Relaxed structures from a DFT study of Ti on Ge's site in Ge (Fd-3m)

They can include metastable forms and reference structures, such as a clean host or a free molecule. Learned potentials proposed many of the starting structures, and made any amorphous part.

A periodic cell (Ge215Ti, charge -2, net moment 2 μB), relaxed in HSE06:
216
Lattice="-16.9712 0.0001 0 -0.0001 16.9732 0 0 0 -16.9735" pbc="T T T"
Ge -4.957 0.709 -16.263
Ge -7.787 3.535 -16.266
Ge -2.116 3.529 -16.259
Ge -16.258 6.358 -16.259
Ge -10.611 6.36 -16.265
Ge -4.951 6.363 -16.265
Ge -13.439 9.2 -16.263
Ge -7.784 9.191 -16.267
Ge -2.12 9.194 -16.265
Ge -16.265 12.03 -16.266
Ge -4.948 12.026 -16.267
Ge -2.118 14.855 -16.265
Ge -16.229 0.686 -16.23
Ge -10.621 0.722 -16.232
Ge -13.415 3.499 -16.229
Ge -10.626 12.051 -16.248
Ge -13.452 14.864 -16.232
Ge -7.808 14.869 -16.248
Ge -3.535 4.946 -14.85
Ge -0.704 7.778 -14.85
Ge -9.208 10.606 -14.864
Ge -6.364 13.451 -14.864
Ge -12.097 2.031 -14.761
Ge -6.381 2.116 -14.846
Ge -0.69 2.119 -14.85
Ge -14.849 4.932 -14.85
Ge -9.209 4.939 -14.845
Ge -12.028 7.777 -14.85
Ge -6.369 7.776 -14.849
Ge -14.845 10.623 -14.846
Ge -3.534 10.612 -14.849
Ge -11.991 13.495 -14.81
Ge -0.697 13.452 -14.845
Ge -9.252 16.234 -14.81
Ge -14.762 16.34 -14.762
Ge -3.535 16.271 -14.85
Ge -10.621 3.502 -13.452
Ge -7.742 11.985 -13.466
Ge -16.232 14.864 -13.453
Ge -7.823 0.715 -13.445
Ge -2.11 0.705 -13.435
Ge -16.229 3.5 -13.416
Ge -4.957 3.532 -13.439
Ge -13.435 6.352 -13.435
Ge -7.788 6.358 -13.44
Ge -2.112 6.354 -13.435
Ge -16.262 9.2 -13.439
Ge -10.618 9.199 -13.434
Ge -4.943 9.185 -13.438
Ge -2.117 12.03 -13.44
Ge -13.445 12.066 -13.445
Ge -4.957 14.861 -13.434
Ge -10.857 15.1 -13.311
Ge -13.15 0.419 -13.149
Ge -9.195 13.438 -12.161
Ge -14.761 2.032 -12.097
Ge -9.252 2.08 -11.991
Ge -3.535 2.12 -12.028
Ge -12.025 4.923 -12.026
Ge -6.377 4.941 -12.021
Ge -0.69 4.932 -12.031
Ge -14.849 7.777 -12.028
Ge -9.202 7.778 -12.025
Ge -3.528 7.771 -12.024
Ge -12.039 10.632 -12.04
Ge -6.351 10.594 -12.013
Ge -0.699 10.619 -12.021
Ge -3.535 13.445 -12.025
Ge -14.81 13.496 -11.991
Ge -6.39 16.283 -12.04
Ge -0.681 16.269 -12.026
Ge -10.857 0.581 -10.857
Ge -13.31 15.1 -10.857
Ti -10.716 14.959 -10.716
Ge -16.232 0.723 -10.621
Ge -4.957 0.704 -10.618
Ge -13.452 3.502 -10.621
Ge -7.808 3.518 -10.626
Ge -2.118 3.534 -10.611
Ge -16.264 6.361 -10.611
Ge -10.618 6.354 -10.618
Ge -4.955 6.361 -10.613
Ge -13.434 9.199 -10.618
Ge -7.788 9.193 -10.608
Ge -2.119 9.198 -10.613
Ge -10.618 12.03 -10.618
Ge -4.951 12.031 -10.608
Ge -16.247 12.052 -10.626
Ge -7.787 14.862 -10.619
Ge -2.112 14.861 -10.618
Ge -11.991 2.08 -9.252
Ge -14.81 16.235 -9.253
Ge -6.363 2.134 -9.208
Ge -0.697 2.115 -9.209
Ge -14.844 4.939 -9.209
Ge -9.199 4.944 -9.199
Ge -3.535 4.951 -9.199
Ge -12.025 7.778 -9.202
Ge -6.369 7.777 -9.196
Ge -0.709 7.777 -9.199
Ge -14.863 10.606 -9.208
Ge -9.2 10.622 -9.201
Ge -3.535 10.612 -9.196
Ge -12.159 13.437 -9.194
Ge -6.38 13.444 -9.201
Ge -0.702 13.442 -9.199
Ge -3.535 16.268 -9.202
Ge -9.195 16.405 -9.195
Ge -13.444 0.715 -7.822
Ge -2.116 0.709 -7.787
Ge -16.265 3.535 -7.787
Ge -10.626 3.518 -7.808
Ge -4.948 3.537 -7.783
Ge -13.439 6.359 -7.787
Ge -7.784 6.359 -7.784
Ge -2.122 6.364 -7.782
Ge -16.266 9.191 -7.783
Ge -10.608 9.193 -7.788
Ge -4.953 9.195 -7.784
Ge -7.782 12.025 -7.782
Ge -2.117 12.027 -7.784
Ge -16.247 14.87 -7.808
Ge -10.618 14.862 -7.787
Ge -4.951 14.851 -7.788
Ge -7.742 0.736 -7.742
Ge -13.466 11.985 -7.742
Ge -14.845 2.116 -6.38
Ge -9.208 2.134 -6.363
Ge -3.534 2.119 -6.368
Ge -12.02 4.941 -6.376
Ge -6.367 4.948 -6.367
Ge -0.706 4.948 -6.368
Ge -14.848 7.777 -6.369
Ge -9.196 7.778 -6.369
Ge -3.537 7.78 -6.368
Ge -12.013 10.594 -6.351
Ge -6.367 10.61 -6.367
Ge -0.706 10.61 -6.367
Ge -9.2 13.444 -6.379
Ge -3.535 13.439 -6.369
Ge -14.863 13.452 -6.363
Ge -12.039 16.283 -6.389
Ge -6.351 16.256 -6.351
Ge -0.699 16.264 -6.376
Ge -16.262 0.709 -4.957
Ge -10.618 0.704 -4.956
Ge -13.439 3.532 -4.957
Ge -2.12 3.534 -4.951
Ge -16.264 6.363 -4.951
Ge -10.613 6.361 -4.955
Ge -4.952 6.364 -4.952
Ge -7.784 9.195 -4.952
Ge -2.122 9.195 -4.952
Ge -10.608 12.031 -4.95
Ge -4.953 12.027 -4.952
Ge -13.434 14.861 -4.956
Ge -2.119 14.856 -4.955
Ge -4.942 0.708 -4.942
Ge -7.784 3.537 -4.947
Ge -13.437 9.185 -4.942
Ge -16.266 12.027 -4.948
Ge -7.788 14.851 -4.95
Ge -12.028 2.12 -3.534
Ge -6.369 2.119 -3.533
Ge -0.704 2.12 -3.535
Ge -14.849 4.947 -3.535
Ge -3.537 4.949 -3.536
Ge -9.199 4.951 -3.534
Ge -12.023 7.771 -3.527
Ge -6.368 7.78 -3.537
Ge -0.707 7.779 -3.536
Ge -14.848 10.612 -3.533
Ge -9.196 10.612 -3.534
Ge -3.538 10.611 -3.537
Ge -12.025 13.445 -3.534
Ge -6.369 13.439 -3.534
Ge -0.709 13.442 -3.534
Ge -14.849 16.271 -3.534
Ge -9.202 16.268 -3.534
Ge -3.529 16.267 -3.528
Ge -13.435 0.705 -2.109
Ge -7.787 0.709 -2.115
Ge -2.112 0.705 -2.111
Ge -16.258 3.529 -2.115
Ge -10.611 3.534 -2.117
Ge -4.951 3.534 -2.119
Ge -13.434 6.354 -2.111
Ge -7.782 6.364 -2.121
Ge -2.121 6.363 -2.12
Ge -16.264 9.194 -2.12
Ge -10.613 9.198 -2.118
Ge -4.952 9.195 -2.121
Ge -13.439 12.03 -2.115
Ge -7.784 12.027 -2.116
Ge -2.122 12.025 -2.121
Ge -16.264 14.855 -2.117
Ge -10.618 14.861 -2.111
Ge -4.956 14.856 -2.118
Ge -14.849 2.119 -0.689
Ge -9.209 2.115 -0.696
Ge -3.535 2.12 -0.703
Ge -12.031 4.932 -0.689
Ge -6.369 4.948 -0.705
Ge -0.705 4.948 -0.704
Ge -14.849 7.778 -0.703
Ge -9.199 7.777 -0.707
Ge -3.537 7.779 -0.706
Ge -12.021 10.619 -0.698
Ge -6.367 10.61 -0.705
Ge -0.706 10.612 -0.705
Ge -9.199 13.442 -0.701
Ge -3.535 13.442 -0.707
Ge -14.844 13.452 -0.696
Ge -12.025 16.269 -0.68
Ge -6.377 16.264 -0.698
Ge -0.69 16.274 -0.689

A periodic cell (Ge215Ti, charge -1, net moment 1 μB), relaxed in HSE06:
216
Lattice="-16.9712 0.0001 0 -0.0001 16.9732 0 0 0 -16.9735" pbc="T T T"
Ge -16.266 0.704 -16.268
Ge -10.6 0.716 -16.264
Ge -4.948 0.706 -16.266
Ge -13.437 3.537 -16.266
Ge -7.785 3.528 -16.264
Ge -2.12 3.539 -16.268
Ge -4.977 6.343 -16.27
Ge -16.262 6.38 -16.273
Ge -10.605 6.363 -16.265
Ge -13.439 9.193 -16.266
Ge -7.778 9.194 -16.267
Ge -10.607 12.023 -16.267
Ge -4.947 12.024 -16.265
Ge -2.123 14.837 -16.273
Ge -13.409 14.874 -16.27
Ge -7.78 14.854 -16.265
Ge -2.176 9.163 -16.235
Ge -16.209 12.054 -16.234
Ge -12.024 2.122 -14.851
Ge -6.362 2.121 -14.851
Ge -0.707 2.122 -14.853
Ge -9.193 4.949 -14.85
Ge -14.856 4.958 -14.857
Ge -3.537 4.954 -14.853
Ge -12.022 7.782 -14.854
Ge -9.193 10.608 -14.851
Ge -6.364 13.435 -14.854
Ge -14.849 16.263 -14.853
Ge -3.53 16.259 -14.857
Ge -6.368 7.777 -14.849
Ge -0.725 7.775 -14.848
Ge -14.82 10.632 -14.832
Ge -3.566 10.585 -14.832
Ge -12.018 13.44 -14.849
Ge -0.69 13.441 -14.848
Ge -9.192 16.268 -14.85
Ge -16.262 9.2 -13.452
Ge -2.123 12.017 -13.452
Ge -13.438 0.706 -13.438
Ge -7.776 0.708 -13.437
Ge -2.122 0.706 -13.439
Ge -16.264 3.538 -13.439
Ge -10.609 3.536 -13.437
Ge -4.948 3.537 -13.438
Ge -13.438 6.367 -13.44
Ge -7.78 6.363 -13.436
Ge -2.115 6.355 -13.428
Ge -10.605 9.192 -13.436
Ge -4.977 9.198 -13.415
Ge -13.408 12.019 -13.415
Ge -7.78 12.025 -13.435
Ge -4.948 14.849 -13.44
Ge -16.27 14.862 -13.428
Ge -10.605 14.854 -13.436
Ge -14.85 2.123 -12.024
Ge -9.193 2.122 -12.023
Ge -3.535 2.121 -12.024
Ge -0.708 4.943 -12.015
Ge -12.024 4.952 -12.024
Ge -6.363 4.951 -12.023
Ge -14.856 7.785 -12.03
Ge -9.193 7.778 -12.021
Ge -3.537 7.78 -12.026
Ge -12.005 10.608 -12.006
Ge -6.381 10.609 -12.007
Ge -0.707 10.608 -12.031
Ge -14.849 13.436 -12.026
Ge -9.192 13.439 -12.021
Ge -3.53 13.432 -12.03
Ge -12.023 16.266 -12.023
Ge -6.362 16.265 -12.024
Ge -0.706 16.274 -12.015
Ge -16.263 0.712 -10.604
Ge -10.607 0.707 -10.609
Ge -4.949 0.707 -10.609
Ge -13.436 3.537 -10.609
Ge -7.778 3.536 -10.609
Ge -2.122 3.532 -10.604
Ge -16.264 6.366 -10.61
Ge -10.609 6.364 -10.608
Ge -4.948 6.365 -10.609
Ge -13.437 9.193 -10.609
Ge -7.785 9.192 -10.6
Ge -2.12 9.195 -10.612
Ge -16.266 12.022 -10.612
Ge -10.6 12.025 -10.6
Ge -4.949 12.024 -10.609
Ge -13.438 14.852 -10.609
Ge -7.776 14.853 -10.608
Ge -2.122 14.851 -10.61
Ge -12.022 2.122 -9.194
Ge -6.364 2.122 -9.194
Ge -0.707 2.122 -9.194
Ge -14.85 4.951 -9.195
Ge -9.193 4.951 -9.194
Ge -3.535 4.951 -9.193
Ge -12.024 7.778 -9.195
Ge -6.362 7.778 -9.194
Ge -0.707 7.78 -9.194
Ge -14.851 10.608 -9.194
Ge -9.193 10.608 -9.194
Ge -3.534 10.608 -9.194
Ge -12.024 13.438 -9.194
Ge -6.362 13.438 -9.195
Ge -0.707 13.436 -9.194
Ge -14.85 16.266 -9.193
Ge -9.193 16.266 -9.194
Ge -3.535 16.266 -9.195
Ge -13.436 0.707 -7.779
Ge -7.778 0.707 -7.779
Ge -2.122 0.712 -7.784
Ge -16.264 3.532 -7.784
Ge -10.607 3.536 -7.779
Ge -4.949 3.537 -7.779
Ge -13.438 6.365 -7.779
Ge -7.776 6.364 -7.78
Ge -2.122 6.366 -7.778
Ge -16.266 9.195 -7.777
Ge -10.6 9.192 -7.788
Ge -4.949 9.193 -7.779
Ge -13.437 12.024 -7.779
Ge -7.785 12.025 -7.788
Ge -2.12 12.022 -7.777
Ge -16.264 14.851 -7.778
Ge -10.61 14.853 -7.78
Ge -4.948 14.852 -7.779
Ge -14.85 2.121 -6.364
Ge -9.193 2.122 -6.365
Ge -3.535 2.123 -6.365
Ge -0.706 4.942 -6.373
Ge -12.023 4.951 -6.365
Ge -6.362 4.952 -6.364
Ge -14.849 7.781 -6.362
Ge -9.192 7.778 -6.367
Ge -3.53 7.785 -6.358
Ge -12.005 10.609 -6.382
Ge -6.381 10.607 -6.382
Ge -0.707 10.608 -6.357
Ge -14.856 13.432 -6.358
Ge -9.193 13.439 -6.367
Ge -3.537 13.436 -6.362
Ge -12.024 16.265 -6.364
Ge -6.363 16.266 -6.365
Ge -0.708 16.274 -6.373
Ge -10.609 0.708 -4.952
Ge -4.947 0.706 -4.951
Ge -13.438 3.537 -4.95
Ge -7.776 3.536 -4.952
Ge -16.27 6.355 -4.961
Ge -10.605 6.363 -4.953
Ge -13.408 9.198 -4.974
Ge -7.78 9.192 -4.953
Ge -10.606 12.025 -4.953
Ge -4.977 12.019 -4.974
Ge -7.78 14.853 -4.952
Ge -2.115 14.861 -4.961
Ge -16.264 0.706 -4.949
Ge -2.122 3.538 -4.949
Ge -4.948 6.367 -4.949
Ge -2.123 9.2 -4.936
Ge -16.262 12.017 -4.936
Ge -13.438 14.85 -4.949
Ge -14.82 10.585 -3.556
Ge -3.566 10.631 -3.556
Ge -12.024 2.121 -3.537
Ge -6.361 2.122 -3.537
Ge -0.707 2.122 -3.535
Ge -9.192 4.948 -3.538
Ge -14.849 4.954 -3.535
Ge -3.53 4.957 -3.531
Ge -12.018 7.777 -3.539
Ge -6.364 7.782 -3.534
Ge -0.689 7.775 -3.541
Ge -9.193 10.608 -3.537
Ge -12.022 13.435 -3.534
Ge -6.368 13.44 -3.539
Ge -0.725 13.441 -3.54
Ge -14.856 16.259 -3.531
Ge -9.193 16.268 -3.538
Ge -3.537 16.263 -3.535
Ge -16.209 9.163 -2.154
Ge -2.177 12.054 -2.154
Ge -13.437 0.706 -2.122
Ge -7.785 0.716 -2.124
Ge -2.12 0.704 -2.121
Ge -16.266 3.539 -2.121
Ge -10.6 3.528 -2.124
Ge -4.948 3.537 -2.122
Ge -13.409 6.343 -2.118
Ge -7.78 6.363 -2.124
Ge -2.123 6.38 -2.116
Ge -10.607 9.194 -2.121
Ge -4.947 9.193 -2.123
Ge -13.439 12.024 -2.123
Ge -7.778 12.022 -2.121
Ge -16.263 14.837 -2.116
Ge -10.606 14.854 -2.123
Ge -4.977 14.874 -2.118
Ge -14.851 2.122 -0.707
Ge -9.193 2.122 -0.707
Ge -3.534 2.122 -0.707
Ge -12.005 4.934 -0.707
Ge -6.381 4.934 -0.708
Ge -0.707 4.959 -0.707
Ge -14.82 7.76 -0.73
Ge -9.193 7.779 -0.707
Ge -3.565 7.76 -0.684
Ge -12.024 10.608 -0.707
Ge -6.362 10.608 -0.707
Ti -0.707 10.609 -0.708
Ge -9.193 13.438 -0.707
Ge -14.82 13.457 -0.684
Ge -3.565 13.457 -0.73
Ge -12.005 16.282 -0.708
Ge -6.381 16.282 -0.707
Ge -0.707 16.258 -0.707

A periodic cell (Ge215Ti), relaxed in HSE06:
216
Lattice="-16.9712 0.0001 0 -0.0001 16.9732 0 0 0 -16.9735" pbc="T T T"
Ge -16.264 0.708 -16.266
Ge -10.603 0.711 -16.265
Ge -4.951 0.708 -16.266
Ge -13.435 3.535 -16.266
Ge -7.782 3.533 -16.265
Ge -2.121 3.536 -16.266
Ge -16.264 6.365 -16.266
Ge -10.606 6.365 -16.265
Ge -4.964 6.351 -16.265
Ge -13.435 9.194 -16.266
Ge -7.779 9.194 -16.266
Ge -10.607 12.023 -16.266
Ge -4.95 12.023 -16.266
Ge -13.421 14.866 -16.265
Ge -7.78 14.852 -16.265
Ge -2.121 14.852 -16.266
Ge -2.16 9.156 -16.228
Ge -16.227 12.06 -16.229
Ge -12.021 2.122 -14.851
Ge -6.365 2.122 -14.851
Ge -0.707 2.122 -14.851
Ge -3.536 4.949 -14.851
Ge -14.85 4.951 -14.852
Ge -9.193 4.95 -14.851
Ge -12.021 7.78 -14.852
Ge -6.366 7.779 -14.851
Ge -9.193 10.609 -14.851
Ge -12.02 13.438 -14.851
Ge -6.364 13.437 -14.852
Ge -14.849 16.268 -14.851
Ge -9.193 16.267 -14.851
Ge -3.536 16.266 -14.852
Ge -0.711 7.762 -14.834
Ge -14.833 10.612 -14.835
Ge -3.553 10.605 -14.834
Ge -0.704 13.454 -14.835
Ge -13.435 0.708 -13.436
Ge -7.778 0.707 -13.436
Ge -2.122 0.708 -13.437
Ge -16.263 3.535 -13.437
Ge -10.607 3.537 -13.437
Ge -4.951 3.536 -13.436
Ge -13.436 6.366 -13.438
Ge -7.779 6.364 -13.436
Ge -2.123 6.351 -13.423
Ge -16.264 9.194 -13.437
Ge -10.606 9.193 -13.437
Ge -4.964 9.193 -13.423
Ge -13.421 12.024 -13.423
Ge -7.78 12.024 -13.437
Ge -2.121 12.023 -13.437
Ge -16.263 14.866 -13.423
Ge -10.607 14.853 -13.436
Ge -4.95 14.852 -13.438
Ge -14.849 2.122 -12.022
Ge -9.193 2.122 -12.023
Ge -3.537 2.122 -12.022
Ge -0.705 4.942 -12.014
Ge -12.021 4.951 -12.023
Ge -6.364 4.95 -12.023
Ge -14.85 7.78 -12.023
Ge -9.193 7.779 -12.022
Ge -3.536 7.779 -12.021
Ge -12.013 10.606 -12.014
Ge -6.373 10.611 -12.014
Ge -0.707 10.608 -12.022
Ge -14.849 13.438 -12.021
Ge -9.193 13.438 -12.022
Ge -3.536 13.437 -12.023
Ge -12.021 16.266 -12.023
Ge -6.364 16.266 -12.023
Ge -0.709 16.275 -12.014
Ge -16.262 0.711 -10.605
Ge -10.607 0.708 -10.608
Ge -4.951 0.707 -10.608
Ge -13.435 3.537 -10.609
Ge -7.779 3.536 -10.608
Ge -2.123 3.533 -10.605
Ge -16.263 6.365 -10.607
Ge -10.607 6.365 -10.608
Ge -4.951 6.364 -10.608
Ge -13.435 9.194 -10.607
Ge -7.782 9.193 -10.605
Ge -2.121 9.194 -10.608
Ge -16.264 12.023 -10.608
Ge -10.603 12.024 -10.605
Ge -4.951 12.024 -10.607
Ge -13.435 14.853 -10.608
Ge -7.778 14.852 -10.609
Ge -2.122 14.852 -10.607
Ge -12.021 2.122 -9.194
Ge -6.364 2.122 -9.194
Ge -0.707 2.122 -9.194
Ge -14.849 4.95 -9.194
Ge -9.193 4.951 -9.194
Ge -3.537 4.95 -9.194
Ge -12.021 7.779 -9.194
Ge -6.365 7.779 -9.193
Ge -0.707 7.779 -9.194
Ge -14.849 10.609 -9.194
Ge -9.193 10.609 -9.194
Ge -3.536 10.608 -9.194
Ge -12.021 13.438 -9.194
Ge -6.365 13.438 -9.194
Ge -0.707 13.438 -9.194
Ge -14.849 16.267 -9.194
Ge -9.193 16.266 -9.194
Ge -3.537 16.267 -9.194
Ge -13.435 0.707 -7.779
Ge -7.779 0.708 -7.78
Ge -2.123 0.711 -7.783
Ge -16.262 3.533 -7.783
Ge -10.607 3.536 -7.78
Ge -4.951 3.536 -7.779
Ge -13.435 6.364 -7.78
Ge -7.778 6.364 -7.779
Ge -2.122 6.365 -7.78
Ge -16.264 9.194 -7.78
Ge -10.603 9.193 -7.783
Ge -4.951 9.194 -7.78
Ge -13.435 12.024 -7.78
Ge -7.782 12.024 -7.783
Ge -2.121 12.023 -7.78
Ge -16.263 14.852 -7.78
Ge -10.607 14.852 -7.779
Ge -4.951 14.853 -7.78
Ge -14.849 2.122 -6.365
Ge -9.193 2.122 -6.365
Ge -3.537 2.122 -6.365
Ge -0.709 4.942 -6.373
Ge -12.021 4.951 -6.365
Ge -6.364 4.951 -6.365
Ge -14.849 7.779 -6.367
Ge -9.192 7.779 -6.365
Ge -3.536 7.78 -6.365
Ge -12.013 10.611 -6.373
Ge -6.373 10.606 -6.373
Ge -0.707 10.608 -6.365
Ge -14.85 13.437 -6.365
Ge -9.193 13.438 -6.365
Ge -3.536 13.438 -6.367
Ge -12.022 16.266 -6.365
Ge -6.364 16.266 -6.365
Ge -0.705 16.275 -6.373
Ge -16.263 0.709 -4.951
Ge -10.607 0.707 -4.951
Ge -4.951 0.708 -4.951
Ge -13.435 3.536 -4.951
Ge -7.778 3.536 -4.951
Ge -2.122 3.535 -4.951
Ge -16.263 6.351 -4.965
Ge -10.607 6.364 -4.951
Ge -4.95 6.366 -4.95
Ge -13.421 9.193 -4.965
Ge -7.779 9.193 -4.951
Ge -2.121 9.194 -4.951
Ge -16.264 12.023 -4.951
Ge -10.606 12.024 -4.951
Ge -4.964 12.024 -4.965
Ge -13.436 14.852 -4.95
Ge -7.779 14.853 -4.951
Ge -2.123 14.866 -4.965
Ge -0.704 7.762 -3.553
Ge -14.832 10.605 -3.554
Ge -3.553 10.612 -3.553
Ge -0.711 13.455 -3.553
Ge -12.021 2.122 -3.537
Ge -6.365 2.122 -3.537
Ge -0.707 2.122 -3.536
Ge -14.849 4.949 -3.536
Ge -9.192 4.95 -3.537
Ge -3.536 4.951 -3.536
Ge -12.019 7.779 -3.536
Ge -6.364 7.78 -3.536
Ge -9.193 10.609 -3.536
Ge -12.021 13.437 -3.536
Ge -6.366 13.438 -3.536
Ge -14.85 16.266 -3.536
Ge -9.193 16.267 -3.537
Ge -3.536 16.268 -3.536
Ge -16.226 9.157 -2.159
Ge -2.159 12.061 -2.159
Ge -13.435 0.708 -2.122
Ge -7.782 0.711 -2.123
Ge -2.121 0.708 -2.121
Ge -16.264 3.536 -2.121
Ge -10.603 3.533 -2.123
Ge -4.95 3.535 -2.122
Ge -13.421 6.351 -2.123
Ge -7.779 6.365 -2.122
Ge -2.121 6.365 -2.121
Ge -10.606 9.194 -2.121
Ge -4.95 9.194 -2.121
Ge -13.435 12.023 -2.121
Ge -7.779 12.023 -2.121
Ge -16.264 14.852 -2.121
Ge -10.606 14.852 -2.122
Ge -4.964 14.866 -2.123
Ge -14.849 2.122 -0.707
Ge -9.193 2.122 -0.707
Ge -3.536 2.122 -0.707
Ge -12.013 4.942 -0.705
Ge -6.373 4.942 -0.709
Ge -0.707 4.95 -0.707
Ge -14.833 7.762 -0.71
Ge -9.193 7.779 -0.707
Ge -3.553 7.762 -0.704
Ge -12.021 10.609 -0.707
Ge -6.365 10.608 -0.707
Ti -0.708 10.607 -0.707
Ge -9.193 13.438 -0.707
Ge -14.833 13.455 -0.704
Ge -3.553 13.455 -0.711
Ge -12.013 16.275 -0.709
Ge -6.373 16.275 -0.705
Ge -0.707 16.267 -0.707
